Relaxed structures from a DFT study of the reaction O-H* + CoCp2 → O-Co(C5H5)* + CpH (first ligand exchange) on hydroxylated α-Al2O3(0001), with 15.3 bridging OH per nm²

They can include metastable forms and reference structures, such as a clean host or a free molecule. Learned potentials proposed many of the starting structures, and made any amorphous part.

A molecule (C10CoH10, net moment 1 μB), relaxed in r2SCAN+rVV10:
21
C10CoH10
Co 0 0 0
C -1.843 -0.207 -1.036
C -1.842 -0.889 0.216
C -0.853 -1.927 0.176
C -0.165 -1.803 -1.043
C -0.763 -0.721 -1.787
H -2.477 0.621 -1.31
H -2.515 -0.696 1.038
H -0.628 -2.618 0.973
H 0.678 -2.394 -1.366
H -0.446 -0.383 -2.761
C 0.165 1.804 1.041
C 0.762 0.723 1.787
C 1.842 0.207 1.038
C 1.843 0.887 -0.215
C 0.855 1.926 -0.178
H -0.677 2.397 1.363
H 0.444 0.386 2.761
H 2.475 -0.621 1.314
H 2.516 0.692 -1.037
H 0.63 2.615 -0.976

A slab (Al49C10CoH31O84, net moment 3 μB), relaxed in r2SCAN+rVV10 with the first 35 atoms held:
175
Lattice="12.5758 0 0 -6.2879 10.891 0 0 0 25" pbc="T T F"
Al 0.001 0 6
Al 8.085 1.556 6
Al 3.594 3.112 6
Al -0.897 4.668 6
Al 7.187 6.224 6
Al 2.696 7.78 6
Al -1.796 9.335 6
O 11.002 0.59 6.137
O 1.299 1.069 6.137
O 3.871 1.453 6.137
O 6.511 2.146 6.137
O 9.383 2.625 6.137
O -0.621 3.009 6.137
O 2.019 3.702 6.137
O 4.892 4.181 6.137
O 7.464 4.565 6.137
O -2.472 5.258 6.137
O 0.401 5.737 6.137
O 2.972 6.121 6.137
O 5.612 6.814 6.137
O -4.091 7.293 6.137
O -1.519 7.677 6.137
O 1.121 8.369 6.137
O 3.994 8.848 6.137
O 6.565 9.233 6.137
O -3.37 9.925 6.137
O -0.498 10.404 6.137
O 2.074 10.789 6.137
Al 5.391 1.038 7.002
Al 0.899 2.594 7.002
Al 8.984 4.149 7.002
Al 4.492 5.705 7.002
Al 0.001 7.261 7.002
Al -4.491 8.817 7.002
Al 3.594 10.373 7.002
Al 2.696 0.519 7.281
Al 10.78 2.075 7.28
Al 6.289 3.63 7.28
Al 1.797 5.188 7.282
Al -2.695 6.742 7.279
Al 5.391 8.3 7.282
Al 0.899 9.855 7.28
O 4.277 0.064 8.28
O 6.789 0.556 8.275
O 9.599 0.932 8.277
O -0.214 1.625 8.282
O 2.298 2.121 8.281
O 5.106 2.488 8.278
O 7.87 3.174 8.277
O 10.383 3.667 8.273
O 0.617 4.049 8.284
O 3.373 4.736 8.287
O 5.886 5.226 8.276
O 8.698 5.599 8.272
O -1.111 6.288 8.28
O 1.402 6.783 8.283
O 4.202 7.154 8.284
O 6.968 7.846 8.277
O -3.093 8.338 8.274
O -0.281 8.711 8.281
O 2.478 9.401 8.281
O 4.994 9.897 8.278
O -4.774 10.27 8.276
Al -0.903 4.665 9.148
Al 7.186 6.221 9.146
Al 0.005 0.003 9.153
Al 8.086 1.551 9.151
Al 3.598 3.11 9.151
Al 2.695 7.785 9.154
Al -1.798 9.331 9.15
Al 5.388 1.03 9.611
Al 0.899 2.598 9.618
Al 8.978 4.143 9.608
Al 4.487 5.707 9.61
Al -0.003 7.266 9.611
Al -4.493 8.82 9.608
Al 3.599 10.38 9.612
O 7.455 4.784 10.446
O -2.289 5.14 10.447
O 8.288 7.182 10.45
O 8.363 0.118 10.46
O 11.192 0.485 10.469
O 1.119 0.969 10.468
O 3.864 1.673 10.46
O 6.699 2.024 10.454
O 9.2 2.516 10.464
O -0.614 3.242 10.469
O 2.201 3.598 10.493
O 4.696 4.071 10.463
O 0.223 5.65 10.482
O 2.971 6.346 10.5
O 5.79 6.705 10.462
O -1.529 7.895 10.458
O 1.312 8.248 10.482
O 3.82 8.746 10.46
O 6.571 9.464 10.459
O -3.184 9.813 10.46
O -0.68 10.289 10.468
Al 2.701 0.511 11.397
Al 10.783 2.08 11.399
Al 6.297 3.615 11.372
Al 1.788 5.192 11.397
Al -2.726 6.727 11.369
Al 5.416 8.312 11.388
Al 0.908 9.851 11.386
Al -0.014 0.035 11.728
Al 8.066 1.569 11.724
Al 3.58 3.11 11.722
Al -0.918 4.693 11.716
Al 7.149 6.233 11.718
Al 2.72 7.82 11.727
Al -1.817 9.342 11.718
O 5.127 2.638 12.539
H 4.064 5.213 12.502
O 8.68 5.75 12.546
O 6.929 0.43 12.599
O 9.606 1.101 12.57
O -0.419 1.554 12.628
O 2.451 2.011 12.617
O 7.653 3.089 12.611
O -2.042 3.566 12.603
O 0.626 4.29 12.608
O 3.238 4.698 12.625
O 6.008 5.095 12.555
O -1.386 6.203 12.589
O 4.251 7.358 12.584
O 6.775 7.763 12.613
O -2.972 8.226 12.577
H 7.546 8.356 12.64
O -0.267 8.823 12.564
O 2.278 9.331 12.609
O 5.154 9.791 12.606
O -4.762 10.447 12.569
O -2.211 10.862 12.622
H 4.83 0.585 12.651
H 0.332 2.167 12.678
H 8.396 3.714 12.656
H -0.764 6.938 12.656
H 3.014 9.964 12.661
O 1.721 6.669 12.776
H 0.946 7.109 13.152
H 6.268 4.835 13.444
H 5.532 9.523 13.448
H 7.278 0.164 13.453
H 9.769 1.335 13.484
H 2.792 1.749 13.476
H 5.371 2.793 13.453
H -1.682 3.309 13.456
H 0.666 4.635 13.512
H 8.867 5.936 13.466
H 4.356 7.699 13.476
H -2.7 7.988 13.465
H -0.113 9.046 13.487
H -4.592 10.667 13.484
Co 2.784 5.792 14.437
H 5.231 6.043 14.498
H 4.153 3.513 14.654
H -1.261 7.192 14.896
C 4.714 5.596 15.339
C -0.266 7.029 15.284
H 0.587 9.085 15.415
C 4.32 4.212 15.458
C 0.703 8.014 15.541
H -0.256 4.832 15.634
C 0.271 5.778 15.631
C 1.582 5.987 16.149
C 1.852 7.389 16.052
H 2.724 7.885 16.45
C 4.847 6.089 16.675
C 4.183 3.922 16.817
H 2.124 5.298 16.784
H 5.15 7.093 16.939
H 3.844 2.982 17.229
C 4.512 5.078 17.563
H 4.471 5.165 18.639

A slab (Al49C10CoH31O84, net moment 1 μB), relaxed in r2SCAN+rVV10 with the first 35 atoms held:
175
Lattice="12.5758 0 0 -6.2879 10.891 0 0 0 25" pbc="T T F"
Al 0.001 0 6
Al 8.085 1.556 6
Al 3.594 3.112 6
Al -0.897 4.668 6
Al 7.187 6.224 6
Al 2.696 7.78 6
Al -1.796 9.335 6
O 11.002 0.59 6.137
O 1.299 1.069 6.137
O 3.871 1.453 6.137
O 6.511 2.146 6.137
O 9.383 2.625 6.137
O -0.621 3.009 6.137
O 2.019 3.702 6.137
O 4.892 4.181 6.137
O 7.464 4.565 6.137
O -2.472 5.258 6.137
O 0.401 5.737 6.137
O 2.972 6.121 6.137
O 5.612 6.814 6.137
O -4.091 7.293 6.137
O -1.519 7.677 6.137
O 1.121 8.369 6.137
O 3.994 8.848 6.137
O 6.565 9.233 6.137
O -3.37 9.925 6.137
O -0.498 10.404 6.137
O 2.074 10.789 6.137
Al 5.391 1.038 7.002
Al 0.899 2.594 7.002
Al 8.984 4.149 7.002
Al 4.492 5.705 7.002
Al 0.001 7.261 7.002
Al -4.491 8.817 7.002
Al 3.594 10.373 7.002
Al 2.696 0.519 7.281
Al 10.78 2.075 7.28
Al 6.289 3.631 7.281
Al 1.797 5.187 7.281
Al -2.694 6.743 7.28
Al 5.39 8.298 7.281
Al 0.899 9.854 7.281
O 4.276 0.065 8.28
O 6.789 0.559 8.278
O 9.597 0.933 8.279
O -0.216 1.621 8.28
O 2.297 2.116 8.278
O 5.107 2.489 8.278
O 7.868 3.177 8.281
O 10.382 3.671 8.277
O 0.615 4.044 8.278
O 3.377 4.733 8.281
O 5.891 5.227 8.278
O 8.699 5.6 8.278
O -1.115 6.289 8.28
O 1.399 6.783 8.278
O 4.208 7.156 8.279
O 6.97 7.845 8.28
O -3.092 8.339 8.277
O -0.283 8.712 8.279
O 2.478 9.4 8.282
O 4.992 9.894 8.278
O -4.775 10.268 8.278
Al 3.595 3.111 9.15
Al -0.897 4.666 9.147
Al 8.086 1.554 9.151
Al 7.187 6.223 9.151
Al 2.697 7.777 9.153
Al -1.795 9.334 9.151
Al -6.287 10.89 9.15
Al 5.388 1.038 9.612
Al 0.897 2.594 9.61
Al 8.979 4.15 9.61
Al 4.489 5.706 9.612
Al -0.002 7.263 9.611
Al -4.493 8.818 9.611
Al 3.59 10.373 9.612
O 8.361 0.121 10.465
O 11.185 0.478 10.467
O 1.112 0.963 10.465
O 3.867 1.677 10.462
O 6.695 2.034 10.468
O 9.197 2.522 10.466
O -0.622 3.233 10.461
O 2.201 3.591 10.47
O 4.707 4.075 10.464
O 7.462 4.789 10.465
O -2.292 5.143 10.467
O 0.215 5.632 10.462
O 2.971 6.345 10.465
O 5.796 6.701 10.467
O 8.298 7.188 10.465
O -1.522 7.902 10.461
O 1.304 8.256 10.473
O 3.808 8.744 10.467
O 6.563 9.456 10.463
O -3.187 9.814 10.467
O -0.683 10.3 10.467
Al 2.697 0.517 11.391
Al 10.779 2.074 11.382
Al 6.29 3.629 11.389
Al 1.796 5.186 11.39
Al -2.696 6.742 11.385
Al 5.392 8.297 11.388
Al 0.9 9.853 11.39
Al 12.555 0.019 11.721
Al 8.063 1.576 11.723
Al 3.575 3.128 11.718
Al -0.919 4.688 11.714
Al 7.164 6.243 11.722
Al 2.676 7.801 11.725
Al -1.819 9.357 11.722
O 6.939 0.443 12.611
O 9.607 1.105 12.572
O -0.413 1.55 12.617
O 2.44 2.006 12.6
H 0.343 2.163 12.601
O 5.114 2.653 12.565
O 7.662 3.097 12.629
O -2.032 3.554 12.622
O 0.616 4.227 12.578
O 3.182 4.656 12.62
O 6.038 5.111 12.608
H 3.94 5.267 12.636
O 8.704 5.77 12.578
O -1.32 6.217 12.604
O 1.561 6.665 12.622
H -0.577 6.844 12.615
O 4.218 7.324 12.568
O 6.765 7.765 12.627
O -2.945 8.224 12.609
H 7.519 8.379 12.649
O -0.279 8.877 12.572
O 2.273 9.322 12.63
O 5.143 9.781 12.612
O -4.769 10.438 12.569
O -2.222 10.877 12.626
H 4.814 0.606 12.654
H 8.411 3.715 12.659
H 3.026 9.938 12.654
H 7.33 0.161 13.441
H -1.595 3.246 13.421
H 6.426 4.828 13.44
H 1.977 6.356 13.431
H -2.558 7.949 13.445
H 5.538 9.497 13.439
H 9.759 1.386 13.473
H 2.781 1.743 13.459
H 5.283 2.885 13.477
H 0.708 4.506 13.493
H 8.845 6.072 13.475
H 4.386 7.58 13.475
H -0.127 9.151 13.476
H -4.591 10.675 13.479
H 2.452 3.966 14.628
H 0.408 2.202 14.756
H -1.853 4.97 14.798
H 0.198 6.676 14.752
C 1.999 3.593 15.539
C 0.917 2.638 15.605
C -0.219 6.242 15.649
C -1.333 5.326 15.674
Co 0.39 4.457 16.541
C 2.414 3.892 16.86
C 0.63 2.408 16.961
C -1.591 5 17.016
C 0.165 6.525 16.981
H 3.196 4.579 17.144
H 0.973 7.166 17.294
H -0.152 1.777 17.353
H -2.336 4.309 17.379
C 1.514 3.232 17.74
C -0.622 5.69 17.824
H 1.521 3.297 18.818
H -0.544 5.626 18.899

A slab (Al49C10CoH31O84, net moment 1 μB), relaxed in r2SCAN+rVV10 with the first 35 atoms held:
175
Lattice="12.5758 0 0 -6.2879 10.891 0 0 0 25" pbc="T T F"
Al 0.001 0 6
Al 8.085 1.556 6
Al 3.594 3.112 6
Al -0.897 4.668 6
Al 7.187 6.224 6
Al 2.696 7.78 6
Al -1.796 9.335 6
O 11.002 0.59 6.137
O 1.299 1.069 6.137
O 3.871 1.453 6.137
O 6.511 2.146 6.137
O 9.383 2.625 6.137
O -0.621 3.009 6.137
O 2.019 3.702 6.137
O 4.892 4.181 6.137
O 7.464 4.565 6.137
O -2.472 5.258 6.137
O 0.401 5.737 6.137
O 2.972 6.121 6.137
O 5.612 6.814 6.137
O -4.091 7.293 6.137
O -1.519 7.677 6.137
O 1.121 8.369 6.137
O 3.994 8.848 6.137
O 6.565 9.233 6.137
O -3.37 9.925 6.137
O -0.498 10.404 6.137
O 2.074 10.789 6.137
Al 5.391 1.038 7.002
Al 0.899 2.594 7.002
Al 8.984 4.149 7.002
Al 4.492 5.705 7.002
Al 0.001 7.261 7.002
Al -4.491 8.817 7.002
Al 3.594 10.373 7.002
Al 2.696 0.519 7.281
Al 10.78 2.075 7.28
Al 6.289 3.631 7.281
Al 1.797 5.187 7.281
Al -2.695 6.743 7.28
Al 5.39 8.298 7.281
Al 0.899 9.854 7.281
O 4.276 0.065 8.281
O 6.789 0.559 8.278
O 9.597 0.933 8.279
O -0.216 1.621 8.28
O 2.297 2.115 8.278
O 5.106 2.489 8.278
O 7.868 3.177 8.281
O 10.382 3.671 8.277
O 0.615 4.044 8.277
O 3.377 4.733 8.281
O 5.89 5.227 8.278
O 8.699 5.6 8.278
O -1.115 6.289 8.279
O 1.399 6.783 8.278
O 4.208 7.156 8.279
O 6.97 7.845 8.28
O -3.092 8.339 8.277
O -0.283 8.712 8.279
O 2.478 9.4 8.282
O 4.992 9.894 8.278
O -4.775 10.268 8.278
Al 3.595 3.11 9.15
Al -0.897 4.666 9.147
Al 8.085 1.554 9.151
Al 7.187 6.223 9.151
Al 2.696 7.777 9.153
Al -1.795 9.334 9.152
Al -6.287 10.89 9.15
Al 5.388 1.038 9.612
Al 0.897 2.594 9.61
Al 8.979 4.15 9.61
Al 4.489 5.705 9.612
Al -0.002 7.263 9.611
Al -4.493 8.819 9.611
Al 3.59 10.373 9.612
O 8.361 0.121 10.465
O 11.185 0.478 10.468
O 1.112 0.963 10.465
O 3.867 1.677 10.462
O 6.695 2.034 10.468
O 9.197 2.521 10.466
O -0.623 3.232 10.46
O 2.201 3.591 10.47
O 4.706 4.074 10.465
O 7.462 4.789 10.465
O -2.292 5.143 10.466
O 0.216 5.632 10.461
O 2.97 6.344 10.465
O 5.796 6.701 10.467
O 8.298 7.188 10.465
O -1.522 7.902 10.461
O 1.304 8.255 10.473
O 3.807 8.744 10.467
O 6.563 9.456 10.463
O -3.187 9.813 10.467
O -0.683 10.299 10.467
Al 2.696 0.517 11.391
Al 10.779 2.074 11.383
Al 6.29 3.628 11.389
Al 1.796 5.186 11.39
Al -2.696 6.742 11.384
Al 5.392 8.297 11.388
Al 0.9 9.853 11.391
Al 12.555 0.019 11.721
Al 8.063 1.576 11.723
Al 3.574 3.128 11.718
Al -0.92 4.687 11.712
Al 7.164 6.243 11.722
Al 2.675 7.801 11.725
Al -1.82 9.356 11.723
O 6.939 0.443 12.611
O 9.607 1.105 12.572
O -0.413 1.55 12.616
O 2.44 2.005 12.601
H 0.343 2.163 12.601
O 5.113 2.653 12.565
O 7.662 3.097 12.63
O -2.034 3.555 12.62
O 0.615 4.227 12.577
O 3.182 4.656 12.621
O 6.037 5.111 12.608
H 3.94 5.266 12.637
O 8.703 5.771 12.578
O -1.319 6.217 12.601
O 1.561 6.665 12.622
H -0.576 6.844 12.611
O 4.218 7.324 12.569
O 6.765 7.765 12.627
O -2.944 8.223 12.61
H 7.518 8.379 12.649
O -0.279 8.877 12.573
O 2.273 9.321 12.63
O 5.143 9.781 12.612
O -4.769 10.437 12.569
O -2.222 10.877 12.626
H 4.815 0.605 12.654
H 8.411 3.715 12.659
H 3.025 9.937 12.654
H 7.33 0.161 13.442
H -1.601 3.253 13.424
H 6.424 4.829 13.44
H 1.978 6.354 13.43
H -2.557 7.948 13.445
H 5.539 9.496 13.439
H 9.76 1.386 13.474
H 2.784 1.741 13.458
H 5.281 2.886 13.478
H 0.706 4.506 13.491
H 8.843 6.075 13.475
H 4.385 7.582 13.475
H -0.126 9.147 13.479
H -4.592 10.677 13.479
H 2.428 3.981 14.641
H 0.374 2.226 14.75
H -1.885 5.018 14.783
H 0.182 6.706 14.752
C 1.961 3.613 15.548
C 0.876 2.661 15.602
C -0.244 6.272 15.646
C -1.368 5.37 15.663
Co 0.351 4.486 16.538
C 2.371 3.906 16.874
C 0.572 2.439 16.956
C -1.625 5.035 17.003
C 0.133 6.555 16.982
H 3.155 4.586 17.165
H -0.218 1.814 17.341
H 0.943 7.194 17.298
H -2.375 4.347 17.361
C 1.461 3.251 17.745
C -0.66 5.725 17.819
H 1.46 3.311 18.823
H -0.589 5.657 18.894

A slab (Al49C10CoH31O84, net moment 1 μB), relaxed in r2SCAN+rVV10 with the first 35 atoms held:
175
Lattice="12.5758 0 0 -6.2879 10.891 0 0 0 25" pbc="T T F"
Al 0.001 0 6
Al 8.085 1.556 6
Al 3.594 3.112 6
Al -0.897 4.668 6
Al 7.187 6.224 6
Al 2.696 7.78 6
Al -1.796 9.335 6
O 11.002 0.59 6.137
O 1.299 1.069 6.137
O 3.871 1.453 6.137
O 6.511 2.146 6.137
O 9.383 2.625 6.137
O -0.621 3.009 6.137
O 2.019 3.702 6.137
O 4.892 4.181 6.137
O 7.464 4.565 6.137
O -2.472 5.258 6.137
O 0.401 5.737 6.137
O 2.972 6.121 6.137
O 5.612 6.814 6.137
O -4.091 7.293 6.137
O -1.519 7.677 6.137
O 1.121 8.369 6.137
O 3.994 8.848 6.137
O 6.565 9.233 6.137
O -3.37 9.925 6.137
O -0.498 10.404 6.137
O 2.074 10.789 6.137
Al 5.391 1.038 7.002
Al 0.899 2.594 7.002
Al 8.984 4.149 7.002
Al 4.492 5.705 7.002
Al 0.001 7.261 7.002
Al -4.491 8.817 7.002
Al 3.594 10.373 7.002
Al 2.696 0.519 7.281
Al 10.78 2.075 7.281
Al 6.289 3.631 7.281
Al 1.797 5.187 7.28
Al -2.694 6.743 7.281
Al 5.39 8.299 7.281
Al 0.899 9.854 7.281
O 4.275 0.065 8.281
O 6.789 0.559 8.279
O 9.598 0.933 8.28
O -0.216 1.621 8.282
O 2.297 2.114 8.277
O 5.106 2.488 8.277
O 7.868 3.177 8.281
O 10.382 3.67 8.278
O 0.614 4.044 8.278
O 3.377 4.733 8.279
O 5.891 5.227 8.278
O 8.699 5.6 8.279
O -1.115 6.289 8.279
O 1.399 6.783 8.277
O 4.209 7.157 8.277
O 6.97 7.845 8.281
O -3.093 8.338 8.278
O -0.284 8.712 8.279
O 2.479 9.401 8.28
O 4.992 9.895 8.278
O -4.775 10.268 8.279
Al 3.595 3.11 9.148
Al -0.897 4.667 9.149
Al 2.697 7.778 9.148
Al 8.086 1.554 9.153
Al 7.188 6.222 9.152
Al -1.796 9.333 9.151
Al -6.287 10.889 9.152
Al 5.388 1.037 9.612
Al 0.895 2.593 9.611
Al 8.979 4.149 9.612
Al 4.49 5.705 9.61
Al -0.002 7.263 9.61
Al -4.494 8.818 9.611
Al 3.591 10.375 9.612
O 8.36 0.12 10.466
O 11.186 0.479 10.47
O 1.112 0.965 10.467
O 3.868 1.676 10.462
O 6.694 2.033 10.469
O 9.197 2.52 10.467
O -0.621 3.233 10.466
O 2.198 3.587 10.467
O 4.708 4.073 10.46
O 7.461 4.789 10.465
O -2.289 5.145 10.467
O 0.214 5.632 10.463
O 2.972 6.347 10.458
O 5.794 6.701 10.472
O 8.297 7.188 10.466
O -1.522 7.899 10.462
O 1.305 8.259 10.467
O 3.809 8.745 10.465
O 6.564 9.457 10.465
O -3.187 9.813 10.468
O -0.685 10.298 10.467
Al 2.696 0.518 11.387
Al 10.78 2.075 11.39
Al 6.289 3.628 11.39
Al 1.798 5.186 11.386
Al -2.697 6.741 11.385
Al 5.393 8.298 11.388
Al 0.898 9.852 11.392
Al 12.555 0.023 11.724
Al 8.062 1.575 11.725
Al 3.573 3.129 11.715
Al -0.919 4.687 11.717
Al 7.164 6.243 11.725
Al 2.676 7.796 11.714
Al -1.819 9.356 11.723
O 6.933 0.443 12.605
O 9.604 1.1 12.57
O -0.423 1.544 12.631
O 2.452 2.002 12.618
O 5.11 2.66 12.571
O 7.662 3.097 12.628
O -2.043 3.559 12.612
O 0.616 4.227 12.589
O 3.178 4.659 12.594
O 6.039 5.112 12.614
H 3.928 5.277 12.608
O 8.707 5.768 12.569
O -1.314 6.216 12.618
O 1.554 6.666 12.602
H -0.571 6.844 12.601
O 4.213 7.33 12.576
O 6.766 7.766 12.629
O -2.944 8.223 12.609
H 7.521 8.378 12.648
O -0.278 8.877 12.569
O 2.278 9.319 12.626
O 5.145 9.779 12.615
H 3.027 9.94 12.646
O -4.768 10.438 12.569
O -2.22 10.878 12.626
H 4.824 0.599 12.651
H 0.33 2.158 12.662
H 8.415 3.712 12.651
H 2.866 1.705 13.432
H -1.64 3.272 13.435
H 6.432 4.82 13.441
H -2.557 7.95 13.444
H 5.555 9.491 13.435
H 7.292 0.17 13.453
H 9.769 1.359 13.476
H 5.256 2.927 13.479
H 0.739 4.574 13.475
H 8.868 6.032 13.475
H 1.916 6.4 13.454
H 4.343 7.64 13.473
H -0.13 9.096 13.49
H -4.598 10.696 13.474
H -0.22 6.5 14.728
H 1.762 8.331 14.669
H 2.291 3.875 14.781
H 4.222 5.71 14.77
C 3.718 5.329 15.646
C 0.284 6.931 15.581
C 1.315 7.893 15.551
C 2.695 4.363 15.655
Co 1.993 6.153 16.545
C 1.693 8.16 16.914
C 2.295 4.169 17.023
C 3.957 5.727 17.009
C 0.025 6.611 16.961
H 2.474 8.84 17.222
H -0.702 5.891 17.308
H 4.676 6.468 17.326
H 1.514 3.502 17.357
C 0.835 7.436 17.782
C 3.138 4.944 17.862
H 3.081 5.014 18.936
H 0.877 7.425 18.859

A slab (Al49C10CoH31O84, net moment 1 μB), relaxed in r2SCAN+rVV10 with the first 35 atoms held:
175
Lattice="12.5758 0 0 -6.2879 10.891 0 0 0 25" pbc="T T F"
Al 0.001 0 6
Al 8.085 1.556 6
Al 3.594 3.112 6
Al -0.897 4.668 6
Al 7.187 6.224 6
Al 2.696 7.78 6
Al -1.796 9.335 6
O 11.002 0.59 6.137
O 1.299 1.069 6.137
O 3.871 1.453 6.137
O 6.511 2.146 6.137
O 9.383 2.625 6.137
O -0.621 3.009 6.137
O 2.019 3.702 6.137
O 4.892 4.181 6.137
O 7.464 4.565 6.137
O -2.472 5.258 6.137
O 0.401 5.737 6.137
O 2.972 6.121 6.137
O 5.612 6.814 6.137
O -4.091 7.293 6.137
O -1.519 7.677 6.137
O 1.121 8.369 6.137
O 3.994 8.848 6.137
O 6.565 9.233 6.137
O -3.37 9.925 6.137
O -0.498 10.404 6.137
O 2.074 10.788 6.137
Al 5.39 1.038 7.002
Al 0.899 2.594 7.002
Al 8.984 4.149 7.002
Al 4.492 5.705 7.002
Al 0.001 7.261 7.002
Al -4.49 8.817 7.002
Al 3.594 10.373 7.002
Al 2.696 0.519 7.281
Al 10.78 2.074 7.281
Al 6.289 3.631 7.28
Al 1.798 5.187 7.281
Al -2.694 6.743 7.281
Al 5.39 8.298 7.281
Al 0.899 9.854 7.281
O 4.276 0.066 8.281
O 6.789 0.559 8.279
O 9.598 0.933 8.279
O -0.216 1.621 8.28
O 2.297 2.116 8.278
O 5.106 2.489 8.278
O 7.868 3.177 8.281
O 10.382 3.67 8.277
O 0.615 4.044 8.277
O 3.377 4.733 8.281
O 5.891 5.227 8.278
O 8.699 5.6 8.279
O -1.115 6.289 8.28
O 1.4 6.783 8.279
O 4.208 7.156 8.28
O 6.97 7.845 8.28
O -3.092 8.339 8.278
O -0.283 8.712 8.279
O 2.479 9.4 8.282
O 4.992 9.894 8.278
O -4.775 10.268 8.279
Al 3.595 3.111 9.15
Al -0.897 4.667 9.147
Al 0.002 -0.001 9.151
Al 8.085 1.554 9.151
Al 7.188 6.223 9.151
Al 2.697 7.777 9.153
Al -1.795 9.334 9.152
Al 5.388 1.038 9.613
Al 0.898 2.594 9.61
Al 8.979 4.15 9.61
Al 4.489 5.706 9.611
Al -0.002 7.263 9.611
Al -4.493 8.819 9.611
Al 3.59 10.373 9.612
O 8.361 0.121 10.466
O 11.185 0.478 10.468
O 1.113 0.964 10.465
O 3.868 1.677 10.462
O 6.696 2.034 10.468
O 9.197 2.521 10.466
O -0.622 3.232 10.461
O 2.202 3.592 10.469
O 4.707 4.075 10.464
O 7.463 4.789 10.465
O -2.291 5.143 10.466
O 0.216 5.631 10.461
O 2.971 6.345 10.465
O 5.797 6.701 10.468
O 8.298 7.188 10.465
O -1.522 7.902 10.461
O 1.304 8.256 10.474
O 3.808 8.744 10.467
O 6.564 9.457 10.464
O -3.187 9.814 10.468
O -0.683 10.3 10.468
Al 2.697 0.518 11.391
Al 10.779 2.074 11.382
Al 6.291 3.629 11.388
Al 1.795 5.186 11.391
Al -2.696 6.742 11.384
Al 5.393 8.297 11.388
Al 0.9 9.852 11.392
Al 12.556 0.019 11.721
Al 8.064 1.576 11.723
Al 3.574 3.129 11.718
Al -0.918 4.687 11.713
Al 7.165 6.243 11.722
Al 2.676 7.8 11.726
Al -1.82 9.357 11.723
O 6.939 0.443 12.612
O 9.607 1.105 12.572
O -0.412 1.55 12.618
O 2.44 2.007 12.599
H 0.344 2.164 12.6
O 5.114 2.653 12.565
O 7.663 3.097 12.63
O -2.032 3.554 12.622
O 0.616 4.228 12.578
O 3.183 4.657 12.621
O 6.039 5.111 12.609
H 3.939 5.269 12.636
O 8.704 5.771 12.579
O -1.319 6.218 12.599
O 1.559 6.666 12.62
H -0.576 6.843 12.613
O 4.218 7.324 12.57
O 6.766 7.766 12.627
O -2.944 8.223 12.611
H 7.52 8.379 12.65
O -0.279 8.878 12.574
O 2.274 9.322 12.631
O 5.144 9.781 12.613
O -4.769 10.438 12.571
O -2.221 10.877 12.627
H 4.815 0.606 12.655
H 8.413 3.714 12.66
H 3.025 9.938 12.655
H 7.331 0.162 13.442
H -1.594 3.249 13.421
H 6.43 4.826 13.438
H 1.968 6.352 13.431
H -2.553 7.946 13.444
H 5.545 9.492 13.436
H 9.758 1.391 13.473
H 2.776 1.749 13.461
H 5.282 2.888 13.477
H 0.708 4.495 13.496
H 8.843 6.081 13.474
H 4.384 7.585 13.475
H -0.132 9.153 13.479
H -4.591 10.683 13.479
H 2.479 3.969 14.641
H 0.415 2.234 14.746
H 0.186 6.747 14.744
H -1.856 5.034 14.765
C 1.997 3.592 15.535
C 0.923 2.681 15.589
C -1.33 5.394 15.636
C -0.249 6.295 15.622
Co 0.371 4.491 16.535
C 2.334 3.949 16.891
C 0.586 2.491 16.974
C -1.559 5.019 17.005
C 0.173 6.499 16.985
H 3.108 4.645 17.179
H -0.214 1.867 17.342
H -2.309 4.319 17.345
H 0.989 7.135 17.295
C 1.519 3.203 17.776
C -0.692 5.777 17.84
H 1.524 3.257 18.853
H -0.629 5.718 18.915
